Relaxed crystal structures

SiO2 (Pna21), relaxed in r2SCAN:
{"group": "Pna2_1", "cell": {"a": 5.044, "b": 6.988, "c": 5.016}, "sites": [["Si", "4a", 0.0432, 0.1249, 0], ["O", "4a", 0.0146, 0.0505, 0.3017], ["O", "4a", 0.3388, 0.2023, 0.9492]]}

SiO2 (Fdd2), relaxed in r2SCAN:
{"group": "Fdd2", "cell": {"a": 9.211, "b": 14.495, "c": 4.702}, "sites": [["Si", "16b", 0.2311, 0.0631, 0], ["O", "16b", 0.3132, 0.0076, 0.7501], ["O", "16b", 0.3362, 0.1415, 0.1238]]}

SiO2 (P-62c), relaxed in r2SCAN:
{"group": "P-62c", "cell": {"a": 8.651, "c": 5.21}, "sites": [["Si", "6h", 0.4959, 0.1167, 0.25], ["O", "6h", 0.8171, 0.5244, 0.25], ["O", "6g", 0.4024, 0, 0]]}

SiO2 (P4122), relaxed in r2SCAN:
{"group": "P4_122", "cell": {"a": 6.028, "c": 4.713}, "sites": [["Si", "4a", 0, 0.3464, 0], ["O", "4b", 0.5, 0.9021, 0], ["O", "4c", 0.8045, 0.8045, 0.375]]}

SiO2 (P6122), relaxed in r2SCAN:
{"group": "P6_122", "cell": {"a": 7.965, "c": 4.963}, "sites": [["Si", "6a", 0.3845, 0, 0], ["O", "6b", 0.1786, 0.3572, 0.25], ["O", "6b", 0.4677, 0.9354, 0.25]]}

SiO2 (P61), relaxed in r2SCAN:
{"group": "P6_1", "cell": {"a": 7.942, "c": 4.933}, "sites": [["Si", "6a", 0.3864, 0.003, 0], ["O", "6a", 0.3586, 0.1857, 0.0583], ["O", "6a", 0.4469, 0.9368, 0.2741]]}

SiO2 (I-42d), relaxed in r2SCAN:
{"group": "I-42d", "cell": {"a": 9.851, "c": 5.209}, "sites": [["Si", "4a", 0, 0, 0], ["Si", "8d", 0.159, 0.25, 0.125], ["O", "16e", 0.0667, 0.1172, 0.1758], ["O", "8d", 0.7751, 0.25, 0.125]]}

SiO2 (I-4), relaxed in r2SCAN:
{"group": "I-4", "cell": {"a": 9.849, "c": 5.204}, "sites": [["Si", "2a", 0, 0, 0], ["Si", "2c", 0, 0.5, 0.25], ["Si", "8g", 0.1591, 0.2503, 0.1323], ["O", "8g", 0.065, 0.1181, 0.1761], ["O", "8g", 0.0687, 0.3838, 0.0743], ["O", "8g", 0.2439, 0.2751, 0.3905]]}

SiO2 (R32), relaxed in r2SCAN:
{"group": "R32", "cell": {"a": 7.943, "c": 7.826}, "sites": [["Si", "9d", 0.2153, 0, 0], ["O", "9d", 0.8102, 0, 0], ["O", "9e", 0.3348, 0, 0.5]]}

SiO2 (R32), relaxed in PBEsol:
{"group": "R32", "cell": {"a": 7.996, "c": 7.862}, "sites": [["Si", "9d", 0.2148, 0, 0], ["O", "9d", 0.809, 0, 0], ["O", "9e", 0.3337, 0, 0.5]]}
